Relaxed point defects in BaBiO3 (P21/c)

Each is one defect in a periodic cell, named by the atoms that it adds and removes. Nearby atoms may have rearranged, and its site needn't be the most stable one. Unless it was free, the lattice is the bulk crystal's, which may come from another functional.

Ba in place of one Bi atom (Ba17Bi15O48, charge -3), loosely relaxed in r2SCAN:
80
Lattice="-6.1705 6.1545 8.6741 6.1705 6.1545 -8.6741 -6.2286 6.1545 -8.7002" pbc="T T T"
O -1.615 10.462 -13.531
O -1.957 13.829 -13.53
O -2.7 9.182 -10.975
Ba 0.001 9.351 -10.862
Ba -3.24 12.443 -10.865
O -0.632 12.152 -10.633
O -4.919 7.824 -9.172
O 1.341 7.939 -9.067
O -4.613 10.997 -9.054
O -4.943 13.943 -9.022
Bi -0.036 6.166 -8.692
Bi -3.144 9.219 -8.688
Bi 3.05 9.236 -8.701
Bi -0.062 12.294 -8.657
Bi -3.127 15.377 -8.687
O 4.526 7.477 -8.366
O -1.831 7.535 -8.329
O -1.366 10.642 -8.253
O -1.691 13.644 -8.307
O -5.633 6.314 -6.782
Ba -6.29 9.125 -6.565
O -5.775 12.354 -6.636
Ba -6.265 15.197 -6.575
Ba -3.031 5.997 -6.532
Ba 3.088 5.988 -6.549
O 0.45 6.251 -6.462
Ba -0.09 9.066 -6.533
Ba -3.122 12.18 -6.519
O -3.608 9.313 -6.427
O 2.541 9.416 -6.448
O -3.582 15.443 -6.432
O -1.443 4.366 -4.703
O -1.795 7.611 -4.719
O -7.713 10.602 -4.717
O -1.496 10.617 -4.716
O -7.988 13.712 -4.705
O -1.78 13.708 -4.715
Ba -6.223 6.164 -4.373
Bi 3.037 9.254 -4.371
Bi -6.237 12.299 -4.367
Bi -0.027 12.302 -4.35
Bi -0.017 6.162 -4.35
Bi -3.101 9.261 -4.338
O -4.736 14.01 -4.055
O 1.735 4.693 -4.008
O 1.396 7.934 -3.993
O -4.44 10.916 -4.045
O -4.322 4.636 -3.896
O -4.667 8.012 -3.855
O -2.586 2.927 -2.261
O -8.877 9.139 -2.305
O -2.572 9.217 -2.261
Ba 0.046 3.235 -2.185
Ba -3.136 6.318 -2.162
O -6.68 12.213 -2.249
Ba -9.329 12.446 -2.208
Ba -3.157 12.433 -2.172
O -0.465 6.098 -2.06
Ba -6.182 9.402 -2.145
Ba 0.058 9.35 -2.136
O -0.486 12.217 -2.121
O -4.414 10.925 -0.351
O -10.766 10.954 -0.431
O -4.553 4.85 -0.345
O -4.912 7.8 -0.348
Bi -0.015 6.147 0.004
Bi -3.093 9.235 -0.03
O -1.307 4.507 0.345
O -1.288 10.645 0.331
O -1.636 7.459 0.367
O -7.614 10.546 0.353
Ba -3.066 6.047 2.144
O -5.74 6.233 2.097
Ba -6.258 9.093 2.129
O -3.612 9.21 2.218
Bi -9.253 9.202 4.333
Bi -3.116 9.197 4.304
O -4.434 4.746 4.692
O -4.717 7.837 4.667
Bi -6.156 6.166 8.624

Ba in place of one O atom (Ba17Bi16O47, charge +2), relaxed in r2SCAN:
80
Lattice="-6.1705 6.1545 8.6741 6.1705 6.1545 -8.6741 -6.2286 6.1545 -8.7002" pbc="T T T"
O -1.543 10.623 -13.297
O -2.771 9.295 -10.939
Ba -0.066 9.489 -10.897
Ba -3.134 12.325 -10.866
O -0.33 12.42 -10.714
O -4.897 7.701 -9.182
O 1.302 7.768 -9.188
O -4.861 10.712 -9.026
O 1.392 10.73 -9.042
O -4.631 13.699 -9.005
Bi -3.154 9.213 -8.777
Bi -0.023 6.181 -8.715
Bi 2.944 9.225 -8.686
O -1.656 7.535 -8.649
O 4.611 7.513 -8.566
Bi -0.037 12.227 -8.621
O -1.625 10.821 -8.527
Ba -6.129 9.026 -7.188
O -5.675 6.191 -6.682
Ba -0.263 9.163 -6.653
O 0.233 6.427 -6.608
O 2.331 9.245 -6.564
O -5.834 12.322 -6.587
Ba -6.093 15.468 -6.554
Ba -2.995 6.051 -6.536
Ba 3.018 6.108 -6.532
Ba -3.083 12.277 -6.533
O -3.406 15.368 -6.469
O -3.435 9.157 -6.439
O -7.743 7.712 -5.15
O -1.407 4.421 -4.615
O -1.364 10.461 -4.588
O -8.05 13.709 -4.559
Bi -6.228 6.222 -4.496
O -1.897 7.51 -4.487
O -1.893 13.736 -4.482
Bi -3.099 3.153 -4.375
Bi 2.802 9.26 -4.449
Bi -6.146 12.645 -4.388
Bi 3.06 3.115 -4.335
Bi -0.062 6.198 -4.332
Bi -3.103 9.258 -4.33
O -4.32 11.046 -4.264
Bi -0.077 12.242 -4.276
O -4.41 4.802 -4.243
O 1.72 4.752 -4.137
Ba -6.599 9.67 -4.077
O -4.94 14.258 -4.097
O 1.448 7.845 -3.853
O -4.828 7.98 -3.917
O -2.841 3.187 -2.281
Ba -0.087 3.181 -2.29
Ba -3.201 6.198 -2.196
O -8.501 9.189 -2.24
O -2.862 9.295 -2.215
O -6.496 11.948 -2.156
Ba -9.315 12.421 -2.173
Ba -3.188 12.391 -2.172
O -0.465 6.12 -2.077
Ba -0.085 9.225 -2.104
O -0.544 12.013 -2.094
Ba -5.95 9.105 -1.218
O -10.869 10.803 -0.351
Bi -9.22 9.208 -0.111
Bi -0.006 12.23 -0.072
Bi -0.005 6.163 0
O -4.535 10.992 -0.018
O -4.535 7.429 0.07
Bi -2.942 9.261 0.099
O -1.313 7.799 0.314
O -1.563 4.733 0.371
O -7.559 7.695 0.421
O -7.511 10.693 0.397
O -1.401 10.742 0.5
O -5.94 5.937 2.128
Ba -3.214 6.213 2.106
O -3.454 9.208 2.249
Ba -6.195 9.112 2.362
O -4.733 7.914 4.586
O -4.5 4.858 4.751

Ba in place of one O atom (Ba17Bi16O47, charge +4), loosely relaxed in r2SCAN:
80
Lattice="-6.1705 6.1545 8.6741 6.1705 6.1545 -8.6741 -6.2286 6.1545 -8.7002" pbc="T T T"
Ba 0.933 11.313 -15.162
O -1.481 10.634 -13.415
O -1.651 13.887 -13.448
Bi -3.131 9.233 -13.006
Bi -0.211 12.459 -12.639
Ba -0.04 9.234 -10.874
O -2.777 9.489 -10.917
Ba -3.323 12.343 -10.748
O -0.684 12.537 -10.657
O 1.442 7.702 -9.101
O 1.416 10.854 -9.028
O -4.821 7.75 -8.947
O -4.692 10.812 -8.889
O -4.836 13.84 -8.82
Bi -3.126 9.245 -8.723
Bi 3.039 9.216 -8.729
O -1.451 7.691 -8.643
O 4.549 7.644 -8.38
O -1.522 10.815 -8.389
O 0.269 6.385 -6.593
Ba -6.243 9.323 -6.578
O -6.073 12.151 -6.62
Ba 3.056 6.133 -6.483
Ba -2.407 6.434 -6.492
O -3.42 9.024 -6.467
Ba -0.002 9.356 -6.543
Ba -3.179 12.321 -6.535
Ba -6.618 14.731 -6.487
O -3.647 15.616 -6.456
O 2.723 9.28 -6.448
O -1.709 10.797 -4.804
O -1.714 13.886 -4.755
O -1.565 4.572 -4.562
O -7.84 10.723 -4.601
O -1.468 7.835 -4.451
Bi -3.102 9.238 -4.357
Bi -0.063 12.334 -4.4
O -7.943 13.738 -4.387
Bi -3.131 3.107 -4.344
Bi 0.091 6.184 -4.323
Bi 3.075 9.233 -4.33
Bi -6.245 12.208 -4.307
O 1.704 4.677 -4.243
O -4.662 10.671 -4.194
O -4.67 13.921 -4.214
O -4.554 7.655 -4.11
O 1.576 10.729 -4.056
O -4.57 4.651 -3.971
O 1.644 7.693 -4.02
O -8.91 9.156 -2.263
O -2.788 9.345 -2.253
O -0.744 11.971 -2.27
Ba -3.324 12.333 -2.34
O -2.713 2.999 -2.249
Ba 0.004 3.225 -2.223
Ba -3.049 6.173 -2.181
Ba 0.012 9.198 -2.191
Ba -9.276 12.317 -2.243
O -0.201 6.076 -2.137
Ba -6.159 9.318 -2.073
O -6.476 12.115 -2.134
O -10.836 10.935 -0.372
Bi -0.159 12.377 -0.387
O -4.753 7.738 -0.318
O -4.602 10.881 -0.123
Bi -6.126 12.327 -0.055
Bi -0.022 6.086 -0.037
Bi -3.08 9.233 -0.003
Bi -9.295 9.273 -0.031
O -1.458 4.539 0.122
Bi -6.213 6.207 0.068
O -1.627 7.48 0.123
O -7.57 10.789 0.303
O -7.683 7.686 0.451
O -1.194 10.779 0.672
O -5.724 6.127 2.101
Ba -3.094 6.016 2.166
Ba -6.145 9.205 2.188
O -3.333 8.99 2.253
O -4.648 7.834 4.756

Ba in place of one O atom (Ba17Bi16O47, charge -2), loosely relaxed in r2SCAN:
80
Lattice="-6.1705 6.1545 8.6741 6.1705 6.1545 -8.6741 -6.2286 6.1545 -8.7002" pbc="T T T"
O -1.502 10.737 -13.395
Bi -3.122 9.255 -13.038
O -2.71 9.254 -10.826
Ba -0.102 9.632 -10.8
Ba -3.248 12.343 -10.796
O -0.532 12.344 -10.766
O -4.851 7.809 -9.208
O 1.318 7.828 -9.247
O -4.703 10.746 -8.997
Bi 2.943 9.193 -8.785
O -4.666 13.791 -8.756
Bi -3.153 9.179 -8.697
Bi -3.116 15.367 -8.683
O 4.413 7.559 -8.556
Bi -0.062 12.215 -8.572
Bi -6.264 12.295 -8.628
O -1.737 7.508 -8.496
O -1.556 10.66 -8.263
O -1.562 13.816 -8.216
Ba -6.247 9.025 -7.272
Ba -6.175 15.657 -6.651
O -5.717 6.223 -6.615
Ba -0.127 9.05 -6.58
O 2.518 9.292 -6.644
O -3.522 15.572 -6.571
Ba -3.023 6.061 -6.512
Ba 3.123 6.091 -6.514
O 0.412 6.269 -6.541
O -3.647 9.161 -6.466
Ba -3.161 12.122 -6.504
O -6.161 11.765 -6.371
O -7.728 7.861 -5.11
O -1.229 10.496 -4.658
O -1.3 4.414 -4.568
O -1.674 7.496 -4.637
O -8.175 13.354 -4.554
O -1.757 13.542 -4.63
Bi -3.15 3.182 -4.372
Bi 0.001 6.139 -4.373
Bi -6.18 6.29 -4.378
Bi 2.954 9.254 -4.425
Bi -3.039 9.235 -4.279
Ba -6.377 9.936 -4.286
Bi -0.062 12.258 -4.329
Bi -6.121 12.87 -4.313
O -5.32 14.79 -4.29
O -4.225 5.076 -4.108
O -4.143 11.151 -4.145
O 1.682 4.789 -3.999
O 1.539 7.82 -4.029
O -4.904 8.097 -3.606
Ba -0.036 3.205 -2.294
O -8.729 9.101 -2.294
O -6.675 11.824 -2.313
O -2.762 2.981 -2.204
O -0.297 6.291 -2.17
Ba 0.063 9.236 -2.174
O -0.477 12.118 -2.247
Ba -9.365 12.424 -2.204
Ba -3.059 6.255 -2.12
O -2.589 9.128 -2.061
Ba -3.081 12.327 -2.075
Ba -6.192 8.988 -1.357
O -4.608 4.656 -0.397
O -10.814 10.767 -0.431
O -4.511 10.785 -0.241
Bi -6.217 12.255 -0.086
Bi 0.016 12.261 -0.102
O -4.488 7.563 -0.006
O -1.67 4.574 0.059
Bi -3.024 9.215 0.071
O -1.545 10.748 0.28
O -7.602 10.599 0.419
O -1.487 7.762 0.577
Ba -3.129 6.115 2.045
O -3.516 9.311 2.16
O -5.782 6.096 2.261
Ba -6.21 9.084 2.316
O -4.941 7.799 4.605
O -4.562 4.82 4.735

Ba in place of one O atom (Ba17Bi16O47, charge -4), loosely relaxed in r2SCAN:
80
Lattice="-6.1705 6.1545 8.6741 6.1705 6.1545 -8.6741 -6.2286 6.1545 -8.7002" pbc="T T T"
O -1.405 10.464 -13.432
O -1.843 13.646 -13.118
Bi -0.033 12.259 -12.904
O -2.634 9.182 -11.021
Ba -0.048 9.393 -10.949
Ba -3.229 12.511 -10.89
O -0.646 12.168 -10.649
O -4.917 7.901 -9.454
O -4.671 10.799 -9.302
O 1.15 7.853 -9.196
O 1.35 10.797 -9.047
O -4.684 13.993 -8.884
Bi -3.153 9.242 -8.75
Bi 2.894 9.209 -8.748
Bi -0.06 6.186 -8.632
Bi -0.113 12.257 -8.601
O 4.274 7.442 -8.484
O -1.714 7.448 -8.284
O -1.584 10.793 -8.172
Ba -6.347 9.258 -7.884
O -3.939 9.372 -6.658
O 0.6 6.443 -6.647
Ba 0.021 9.193 -6.569
Ba -3.171 6.044 -6.496
O 2.773 9.442 -6.514
Ba -6.231 15.131 -6.466
O -3.538 15.485 -6.528
Ba 3.229 6.079 -6.399
O -6.008 11.887 -6.423
Ba -3.239 12.119 -6.447
O -5.773 6.789 -6.349
Ba -5.928 9.205 -4.978
O -1.703 7.514 -4.905
O -1.249 10.497 -4.687
O -1.866 13.563 -4.695
O -8.062 13.668 -4.736
O -1.356 4.44 -4.647
Bi 0.023 6.261 -4.439
Bi -3.113 15.377 -4.361
Bi -9.225 9.382 -4.349
Bi -0.055 12.272 -4.258
Bi -2.891 9.197 -4.182
Bi -6.332 12.265 -4.222
O 1.865 4.797 -4.078
O 1.551 8.064 -4.098
O -5.077 13.936 -4.125
O -4.444 4.786 -3.943
O -4.494 11.029 -3.82
O -4.84 7.752 -3.392
Ba 0.049 3.369 -2.515
O -2.693 2.926 -2.211
O -0.36 6.385 -2.243
Ba -9.432 12.535 -2.183
Ba -3.102 6.206 -2.07
O -2.32 9.002 -2.13
O -8.797 9.251 -2.119
Ba 0.238 9.354 -2.142
O -0.573 11.954 -2.087
Ba -3.163 12.495 -2.136
O -6.799 12.124 -1.995
Ba -6.16 9.246 -1.616
O -10.593 10.985 -0.274
O -4.603 11.022 -0.286
O -1.8 4.775 -0.075
Bi -0.049 6.264 -0.064
O -4.739 7.593 -0.09
Bi -9.259 9.31 0.034
Bi -2.991 9.286 0.039
Bi -0.031 12.261 0.022
O -7.714 7.674 0.363
O -1.645 7.683 0.549
O -7.462 10.64 0.549
O -1.34 10.572 0.614
O -5.805 6.077 2.143
Ba -3.169 6.132 2.05
O -3.576 9.321 2.224
Ba -6.212 9.01 2.258
Bi -3.054 9.25 4.286
O -4.737 7.984 4.554
O -4.425 4.828 4.756

Ba in place of one O atom (Ba17Bi16O47, charge +3, atomic moments summing to 0.9 μB), relaxed in r2SCAN:
80
Lattice="-6.1705 6.1545 8.6741 6.1705 6.1545 -8.6741 -6.2286 6.1545 -8.7002" pbc="T T T"
Ba 0.88 11.312 -15.183
O -1.46 10.6 -13.385
Bi -3.123 9.233 -13.007
Ba -0.044 9.244 -10.904
O -2.764 9.438 -10.92
Ba -3.3 12.334 -10.719
O -0.693 12.668 -10.664
O 1.403 7.726 -9.169
O -4.836 7.823 -9.137
O 1.382 10.882 -9.143
O -4.694 10.819 -8.892
O -4.822 13.834 -8.802
Bi -3.152 9.213 -8.723
Bi 3.021 9.209 -8.735
O -1.49 7.639 -8.625
O -1.533 10.853 -8.427
O 4.483 7.633 -8.298
O 0.303 6.398 -6.61
Ba -6.289 9.33 -6.599
Ba -0.036 9.342 -6.57
O -6.058 12.133 -6.611
Ba -3.188 12.331 -6.561
Ba 3.072 6.109 -6.468
Ba -2.38 6.341 -6.468
Ba -6.591 14.704 -6.463
O -3.647 15.654 -6.454
O -3.525 8.869 -6.426
O 2.671 9.281 -6.422
O -1.729 10.778 -4.873
O -7.814 7.741 -4.782
O -1.732 13.866 -4.796
O -7.85 10.728 -4.669
O -1.525 4.527 -4.553
O -1.48 7.836 -4.462
Bi -3.111 9.224 -4.353
Bi -0.08 12.311 -4.415
O -7.973 13.708 -4.42
Bi -3.122 3.106 -4.348
Bi 0.114 6.203 -4.313
Bi 3.071 9.242 -4.323
Bi -6.259 12.187 -4.303
O 1.744 4.7 -4.195
O -4.656 10.669 -4.2
O -4.687 13.945 -4.234
O -4.523 4.685 -3.986
Bi -6.354 6.344 -3.952
O 1.561 10.726 -4.014
O -4.582 7.699 -3.91
O 1.661 7.699 -3.94
Ba -3.33 12.345 -2.361
O -2.694 2.931 -2.259
Ba 0.011 3.241 -2.259
O -8.875 9.209 -2.269
O -2.746 9.38 -2.261
O -0.757 12.001 -2.29
Ba 0.031 9.214 -2.157
Ba -9.306 12.34 -2.241
O -0.217 6.114 -2.139
Ba -3.045 6.189 -2.142
O -6.51 12.094 -2.122
Ba -6.122 9.317 -2.023
Bi -0.182 12.408 -0.388
O -10.754 10.949 -0.328
O -4.74 7.73 -0.235
O -4.542 10.933 -0.139
Bi -6.117 12.33 -0.056
Bi -0.018 6.088 -0.037
Bi -9.273 9.294 -0.025
Bi -3.028 9.271 0.013
O -1.462 4.556 0.095
Bi -6.211 6.206 0.063
O -1.618 7.485 0.145
O -7.508 10.739 0.338
O -7.669 7.679 0.491
O -1.225 10.671 0.664
O -5.708 6.037 2.095
Ba -3.1 6.036 2.151
Ba -6.119 9.172 2.196
O -3.333 9.036 2.251
O -4.671 7.851 4.678

Bi in place of one Ba atom (Ba15Bi17O48, charge +1), loosely relaxed in r2SCAN:
80
Lattice="-6.1705 6.1545 8.6741 6.1705 6.1545 -8.6741 -6.2286 6.1545 -8.7002" pbc="T T T"
O -1.343 10.476 -13.321
O -2.052 13.506 -13.075
Bi -3.086 9.276 -13.023
Bi 0.015 12.245 -13.038
Bi -3.076 12.754 -11.259
O -2.705 9.045 -10.953
Ba -0.006 9.265 -10.869
O -0.714 12.372 -10.792
O -4.76 7.702 -8.963
O 1.41 7.686 -9.033
O -4.817 13.862 -9.006
O -4.845 10.714 -8.804
Bi -6.215 6.17 -8.712
Bi 3.052 9.233 -8.714
Bi -3.097 9.286 -8.744
Bi -0.08 12.322 -8.706
Bi -3.121 15.366 -8.657
O -1.558 7.615 -8.401
O -1.433 10.751 -8.3
O -1.544 13.792 -8.254
Ba 3.111 6.076 -6.581
O -5.86 6.223 -6.603
O 0.393 6.191 -6.599
Ba -6.144 9.228 -6.649
O -5.871 12.369 -6.606
Ba -6.247 15.287 -6.597
Ba -3.074 6.142 -6.533
Ba -0.096 9.182 -6.544
Ba -3.126 12.23 -6.53
O 2.656 9.129 -6.401
O -3.408 9.21 -6.449
O -3.541 15.497 -6.436
O -7.638 10.484 -4.661
O -8.016 13.709 -4.693
O -1.765 13.753 -4.682
O -1.497 4.442 -4.615
O -1.634 7.654 -4.604
O -1.501 10.664 -4.621
Bi -6.218 12.312 -4.368
Bi 0.001 6.138 -4.316
Bi -3.079 9.236 -4.349
O -4.471 10.841 -4.126
O -4.705 13.98 -4.091
O -4.461 4.685 -3.96
O -4.638 7.821 -4.037
O 2.112 4.993 -3.948
O 1.556 7.797 -3.798
O -8.874 8.978 -2.285
O -2.696 2.978 -2.247
Ba -3.098 6.231 -2.156
O -2.716 9.242 -2.247
Ba -6.126 9.313 -2.198
Ba -9.343 12.433 -2.171
Ba -3.118 12.357 -2.218
Ba 0.018 3.127 -2.103
O -0.416 6.039 -2.103
Ba -0.005 9.338 -2.118
O -6.63 12.254 -2.114
O -0.374 12.339 -2.108
O -4.731 4.723 -0.428
O -4.804 7.703 -0.367
O -10.86 10.86 -0.334
O -4.669 10.858 -0.338
Bi 0.007 6.148 -0.021
Bi -3.113 9.243 -0.018
Bi -6.2 12.31 -0.022
O -1.539 7.608 0.242
O -1.426 10.764 0.248
O -1.499 1.508 0.264
O -1.503 4.648 0.301
O -7.636 10.758 0.279
Ba -3.044 6.107 2.124
O -5.73 6.17 2.057
Ba -6.215 9.175 2.131
O -3.468 9.387 2.264
Bi -3.104 3.12 4.315
Bi -6.181 6.209 4.298
Bi -9.278 9.228 4.325
O -4.761 8.037 4.579
O -4.435 4.7 4.666

Bi in place of one Ba atom (Ba15Bi17O48, charge -1), loosely relaxed in r2SCAN:
80
Lattice="-6.1705 6.1545 8.6741 6.1705 6.1545 -8.6741 -6.2286 6.1545 -8.7002" pbc="T T T"
O -1.294 10.402 -13.308
O -2.072 13.326 -13.085
Bi -3.091 9.266 -13.03
Bi -0.021 12.262 -13.034
Bi -3.115 12.786 -11.26
O -2.696 9.038 -10.952
Ba 0.01 9.311 -10.892
O -0.605 12.37 -10.772
O 1.387 7.702 -9.077
O -4.76 7.713 -8.992
O -4.829 13.846 -9.046
Bi -3.105 9.291 -8.754
O -4.871 10.692 -8.816
Bi -6.218 6.177 -8.709
Bi 3.034 9.249 -8.694
Bi -0.064 12.326 -8.701
Bi -3.102 15.333 -8.687
O -1.594 7.592 -8.42
O -1.414 10.74 -8.314
O -1.543 13.778 -8.198
Ba 3.088 6.07 -6.584
O -5.83 6.221 -6.604
O 0.388 6.218 -6.611
Ba -0.129 9.146 -6.567
Ba -6.111 9.217 -6.643
O 2.532 9.211 -6.566
O -5.812 12.426 -6.623
Ba -6.214 15.275 -6.591
Ba -3.066 6.095 -6.52
O -3.375 9.243 -6.477
Ba -3.098 12.225 -6.516
O -3.53 15.504 -6.443
O -7.426 10.492 -4.695
O -8.062 13.664 -4.68
O -1.821 13.721 -4.674
O -1.438 4.391 -4.648
O -1.68 7.594 -4.585
O -1.403 10.6 -4.601
Bi -3.11 3.084 -4.36
Bi -3.078 9.243 -4.354
Bi -6.213 12.307 -4.393
Bi 0.004 6.128 -4.287
O -4.387 10.943 -4.157
O -4.74 7.896 -4.09
O -4.767 14.079 -4.077
O -4.416 4.758 -4.008
O 2.07 4.948 -3.997
O 1.471 7.714 -3.643
O -2.714 3.019 -2.272
Ba -3.138 6.247 -2.174
O -8.781 8.845 -2.176
O -2.737 9.224 -2.235
Ba -6.121 9.33 -2.208
Ba -3.146 12.431 -2.232
Ba -9.327 12.459 -2.151
Ba -0.02 3.115 -2.121
O -0.491 5.933 -2.087
Ba 0.003 9.373 -2.136
O -6.621 12.212 -2.119
O -0.445 12.395 -2.095
O -4.692 4.743 -0.439
O -10.867 10.869 -0.356
O -4.797 7.725 -0.328
O -4.639 10.881 -0.334
Bi -0.002 6.14 -0.021
Bi -3.099 9.255 -0.019
Bi -6.202 12.311 -0.03
O -1.505 1.5 0.311
O -1.54 7.602 0.259
O -7.627 10.739 0.276
O -1.415 10.761 0.291
O -1.505 4.651 0.377
Ba -3.058 6.116 2.116
O -5.725 6.156 2.06
Ba -6.213 9.154 2.158
O -3.467 9.378 2.245
Bi -3.092 3.184 4.272
Bi -6.168 6.195 4.328
O -4.788 8.056 4.565
O -4.482 4.837 4.806

Bi in place of one Ba atom (Ba15Bi17O48, charge -3), loosely relaxed in r2SCAN:
80
Lattice="-6.1705 6.1545 8.6741 6.1705 6.1545 -8.6741 -6.2286 6.1545 -8.7002" pbc="T T T"
O -1.711 13.748 -13.372
O -1.354 10.548 -13.336
Bi -3.121 9.228 -12.993
Bi -0.059 12.292 -13.015
O -2.579 8.9 -10.869
Bi -3.513 12.495 -10.907
Ba 0.029 9.371 -10.841
O -0.223 12.23 -10.823
O -4.357 11.056 -9.47
O -4.649 13.842 -9.529
O -4.947 7.822 -8.983
O 1.3 7.823 -9.01
Bi -3.095 9.243 -8.764
Bi -0.045 6.169 -8.677
Bi -0.038 12.308 -8.686
Bi 3.07 9.211 -8.649
O 4.487 7.444 -8.353
O -1.341 10.593 -8.362
O -1.71 7.501 -8.299
O -1.665 13.702 -8.331
O -5.812 6.189 -6.596
O 0.437 6.234 -6.59
Ba -3.102 6.02 -6.506
Ba 3.113 6.067 -6.473
Ba -6.238 9.058 -6.495
Ba -0.077 9.119 -6.534
O -3.548 9.387 -6.488
Ba -3.034 12.19 -6.519
O -5.659 12.438 -6.517
Ba -6.27 15.284 -6.502
O -3.558 15.373 -6.505
O 2.605 9.12 -6.444
O -7.648 10.631 -4.767
O -7.981 13.656 -4.779
O -1.351 4.348 -4.695
O -1.741 7.607 -4.693
O -1.421 10.588 -4.625
O -1.799 13.628 -4.622
Bi -3.134 9.255 -4.372
Bi -6.214 12.333 -4.398
Bi -3.128 15.372 -4.368
Bi -0.085 6.13 -4.324
Bi -9.268 9.224 -4.326
O -4.403 4.829 -4.132
O -4.81 7.893 -4.116
O -4.485 10.917 -4.007
O -4.851 14.062 -3.993
O 1.812 4.934 -3.66
O 1.571 7.714 -3.691
O -2.76 3.032 -2.203
Ba -0.04 3.181 -2.169
O -0.639 6.036 -2.199
Ba -3.247 6.317 -2.182
O -2.777 9.171 -2.223
Ba -6.098 9.371 -2.188
Ba -0.059 9.37 -2.19
O -8.733 9.45 -2.228
Ba -9.315 12.352 -2.22
Ba -3.19 12.444 -2.182
O -6.621 12.243 -2.12
O -0.489 12.246 -2.101
O -10.823 10.922 -0.367
O -4.57 10.97 -0.351
O -4.839 7.856 -0.255
O -4.468 4.805 -0.204
Bi -9.266 9.21 -0.082
Bi -0.038 6.136 -0.021
Bi -3.125 9.262 0.029
Bi -0.015 12.306 -0.009
O -1.336 10.659 0.294
O -1.322 4.347 0.38
O -1.687 7.611 0.357
O -7.581 10.686 0.353
Ba -3.068 6.005 2.143
O -5.792 6.206 2.129
Ba -6.224 9.086 2.119
O -3.557 9.468 2.191
Bi -6.194 6.167 4.343
O -4.526 4.666 4.61
O -4.881 7.924 4.624

Bi in place of one O atom (Ba16Bi17O47, charge +1), loosely relaxed in r2SCAN:
80
Lattice="-6.1705 6.1545 8.6741 6.1705 6.1545 -8.6741 -6.2286 6.1545 -8.7002" pbc="T T T"
O -1.553 10.666 -13.343
Bi -0.042 12.299 -13.048
O -2.838 9.332 -10.921
Ba -0.093 9.365 -10.886
Ba -3.181 12.319 -10.922
O -0.504 12.267 -10.889
O 1.537 10.744 -9.324
O -4.837 7.739 -9.152
O 1.363 7.738 -9.165
O -4.58 13.753 -9.087
O -4.772 10.713 -8.941
Bi 0.002 6.17 -8.697
O -1.641 7.553 -8.707
Bi -3.157 9.217 -8.745
Bi 2.964 9.268 -8.729
Bi -0.003 12.198 -8.658
Bi -6.196 12.335 -8.716
O 4.615 7.532 -8.458
O -1.629 10.748 -8.447
Ba -6.116 9.081 -7.104
O -5.718 6.253 -6.655
Ba -3.042 6.03 -6.569
O 0.262 6.437 -6.594
Ba -0.419 9.119 -6.61
O 2.109 9.541 -6.633
Ba -3.076 12.32 -6.574
O -5.834 12.487 -6.58
Ba 3.059 6.068 -6.531
O -3.446 9.067 -6.524
Ba -6.157 15.393 -6.491
O -3.49 15.378 -6.544
O -7.797 7.755 -5.042
O -1.442 4.409 -4.669
Bi 2.606 9.377 -4.613
O -1.797 13.751 -4.565
O -1.916 7.405 -4.502
O -1.374 10.507 -4.545
O -7.98 13.771 -4.5
Bi -3.109 3.096 -4.366
Bi -0.116 6.169 -4.364
Bi -6.086 12.429 -4.386
Bi 3.085 3.094 -4.335
Bi -3.181 9.291 -4.311
O -4.273 11.23 -4.317
Bi -0.077 12.251 -4.306
O 1.702 4.695 -4.227
O -4.434 4.757 -4.21
O -4.901 14.128 -4.055
O 1.368 7.884 -3.957
Bi -6.989 9.431 -4.015
O -5.253 8.22 -3.758
O -8.289 9.093 -2.383
O -2.699 3.057 -2.261
Ba -0.013 3.119 -2.278
Ba -3.078 6.168 -2.156
Ba -3.152 12.412 -2.156
O -0.361 6.061 -2.149
Ba -0.071 9.286 -2.074
O -2.895 9.364 -2.083
O -6.424 11.874 -2.123
O -0.485 12.189 -2.08
Ba -9.296 12.446 -2.14
Ba -5.908 9.136 -1.207
O -10.857 10.839 -0.323
O -4.31 7.53 0.009
Bi -9.214 9.2 -0.036
Bi 0.009 12.272 -0.024
Bi -2.932 9.273 0.084
O -4.465 10.939 0.08
O -1.337 7.839 0.211
O -1.586 4.728 0.349
O -7.62 7.775 0.436
O -7.522 10.724 0.446
O -1.405 10.738 0.518
Ba -3.12 6.3 2.072
O -5.794 6.071 2.23
O -3.376 9.178 2.214
Ba -6.162 9.105 2.346
O -4.701 7.859 4.571
O -4.595 4.8 4.986
